Relaxed point defects in TaWSi4 (Cmmm)

Each is one defect in a periodic cell, named by the atoms that it adds and removes. Nearby atoms may have rearranged, and its site needn't be the most stable one. Unless it was free, the lattice is the bulk crystal's, which may come from another functional.

One interstitial H atom (HSi12Ta3W3), relaxed in r2SCAN with the lattice free:
19
Lattice="2.2995 -3.9762 -4.6013 -2.2979 -3.9763 4.6022 -9.2145 0.0013 4.592" pbc="T T T"
W -0.06 -3.913 -2.282
Ta -0.064 -7.902 0.024
Si -2.379 -6.569 -0.004
Si -4.67 -5.246 0.011
Si -0.053 -5.243 0.011
Ta -2.366 -3.915 0.013
Si -0.044 -2.615 0.044
Si -2.453 -1.3 0.126
Si -2.246 -5.283 2.229
Si -4.685 -6.593 2.293
Si -6.971 -5.244 2.315
W -4.676 -3.917 2.298
Si -6.949 -2.61 2.318
Si -2.35 -2.6 2.331
Si -4.672 -1.262 2.316
H -3.526 -4.854 3.421
Si -6.984 -6.582 4.606
Ta -6.969 -3.923 4.61
W -9.27 -3.923 6.918
